Relaxed point defects in Sc3Nb2Si3 (P63/mcm)

Each is one defect in a periodic cell, named by the atoms that it adds and removes. Nearby atoms may have rearranged, and its site needn't be the most stable one. Unless it was free, the lattice is the bulk crystal's, which may come from another functional.

One Sc vacancy (Nb12Sc17Si18), relaxed in PBEsol:
47
Lattice="3.8715 -6.7056 5.3902 -7.7429 0 5.3902 -3.8715 -6.7056 -5.3902" pbc="T T T"
Sc -2.889 -8.362 -1.353
Si -8.49 -6.706 -1.425
Sc -2.889 -5.049 -1.353
Si -1.54 -10.742 -1.346
Sc -5.806 -6.706 -1.326
Si -1.54 -2.669 -1.346
Nb -7.744 -8.925 -0.005
Nb -7.744 -4.486 -0.005
Si -2.329 -9.378 1.337
Sc -4.843 -8.349 1.346
Si 0.761 -6.706 1.312
Sc -4.843 -5.062 1.346
Si -2.329 -4.033 1.337
Sc -0.968 -11.731 1.35
Si -6.2 -10.716 1.351
Si -7.058 -6.706 1.353
Sc -1.973 -6.706 1.361
Si -6.2 -2.695 1.351
Sc -0.968 -1.68 1.35
Nb -3.867 -11.165 2.686
Nb 0.009 -8.957 2.693
Nb -7.745 -8.923 2.703
Nb -7.745 -4.488 2.703
Nb 0.009 -4.454 2.693
Nb -3.867 -2.246 2.686
Si -5.422 -9.395 4.028
Sc -2.917 -8.373 4.041
Sc -5.763 -6.706 4.04
Si -0.79 -6.706 4.032
Sc 1.915 -6.706 4.027
Sc -2.917 -5.038 4.041
Si -5.422 -4.017 4.028
Sc -6.772 -11.76 4.05
Si -1.541 -10.739 4.053
Si -8.464 -6.706 4.135
Si -1.541 -2.673 4.053
Sc -6.772 -1.651 4.05
Nb -7.728 -8.974 5.403
Nb -0.002 -8.937 5.388
Nb -0.002 -4.474 5.388
Nb -7.728 -4.437 5.403
Si -6.174 -10.75 6.748
Sc -4.831 -8.362 6.739
Sc -1.955 -6.706 6.72
Sc -4.831 -5.049 6.739
Si -6.174 -2.661 6.748
Si 0.782 -6.706 6.764

One Nb vacancy (Nb11Sc18Si18), relaxed in PBEsol:
47
Lattice="3.8715 -6.7056 5.3902 -7.7429 0 5.3902 -3.8715 -6.7056 -5.3902" pbc="T T T"
Si -1.589 -10.719 -1.405
Si -1.556 -2.692 -1.391
Sc -2.905 -8.361 -1.348
Si -8.516 -6.722 -1.318
Sc -5.79 -6.7 -1.342
Sc -2.912 -5.071 -1.345
Nb -3.853 -11.166 0
Nb -7.743 -8.941 0.047
Nb 0 -4.491 0
Sc -0.95 -11.746 1.348
Sc -4.807 -8.354 1.345
Sc -9.719 -6.692 1.345
Sc -1.954 -6.715 1.348
Sc -4.836 -5.047 1.342
Si -2.337 -4.014 1.318
Si -6.18 -2.675 1.318
Sc -0.954 -1.664 1.342
Si -6.19 -10.718 1.391
Si -2.335 -9.428 1.405
Si -6.98 -6.707 1.391
Si 0.746 -6.675 1.405
Nb 0 -8.941 2.575
Nb -3.871 -11.209 2.695
Nb -7.714 -4.454 2.695
Nb -0.029 -4.454 2.695
Nb -3.871 -2.235 2.695
Nb -7.743 -8.941 2.815
Sc -6.793 -11.746 4.042
Si -1.553 -10.718 3.999
Si -5.408 -9.428 3.985
Sc -2.935 -8.354 4.046
Si -8.489 -6.675 3.985
Sc -5.789 -6.715 4.042
Si -0.762 -6.707 3.999
Sc 1.976 -6.692 4.046
Sc -2.907 -5.047 4.048
Sc -6.789 -1.664 4.048
Si -5.406 -4.014 4.072
Si -1.563 -2.675 4.072
Nb 0 -8.941 5.343
Nb -3.889 -11.166 5.39
Sc -4.838 -8.361 6.738
Sc -1.953 -6.7 6.732
Si 0.773 -6.722 6.709
Sc -4.831 -5.071 6.735
Si -6.154 -10.719 6.795
Si -6.187 -2.692 6.781

One Si vacancy (Nb12Sc18Si17), relaxed in PBEsol:
47
Lattice="3.8715 -6.7056 5.3902 -7.7429 0 5.3902 -3.8715 -6.7056 -5.3902" pbc="T T T"
Si -1.542 -10.727 -1.367
Si -8.529 -6.706 -1.359
Sc -5.805 -6.706 -1.415
Si -1.542 -2.684 -1.367
Sc -2.916 -8.357 -1.348
Sc -2.916 -5.054 -1.348
Nb -3.876 -11.169 -0.001
Nb -7.733 -8.919 -0.015
Nb -7.733 -4.492 -0.015
Nb -3.876 -2.242 -0.001
Sc -0.949 -11.751 1.337
Si -6.192 -10.72 1.346
Si -2.337 -9.383 1.345
Sc -1.961 -6.706 1.342
Si -2.337 -4.028 1.345
Si -6.192 -2.691 1.346
Sc -0.949 -1.661 1.337
Sc -4.851 -8.361 1.353
Sc -9.561 -6.706 1.35
Si 0.774 -6.706 1.371
Sc -4.851 -5.05 1.353
Nb -3.873 -11.172 2.696
Nb -0.002 -8.955 2.694
Nb -7.726 -8.917 2.714
Nb -7.726 -4.494 2.714
Nb -0.002 -4.457 2.694
Nb -3.873 -2.239 2.696
Sc -6.781 -11.744 4.049
Si -1.544 -10.741 4.048
Sc -2.912 -8.369 4.039
Si -0.776 -6.706 4.036
Sc 1.953 -6.706 4.037
Sc -2.912 -5.042 4.039
Si -1.544 -2.67 4.048
Sc -6.781 -1.667 4.049
Si -5.405 -9.379 4.061
Si -8.522 -6.706 4.063
Sc -5.796 -6.706 4.122
Si -5.405 -4.032 4.061
Nb -7.737 -8.954 5.393
Nb -7.737 -4.457 5.393
Si -6.176 -10.744 6.745
Sc -4.828 -8.375 6.748
Sc -1.95 -6.706 6.743
Si 0.781 -6.706 6.716
Sc -4.828 -5.036 6.748
Si -6.176 -2.668 6.745
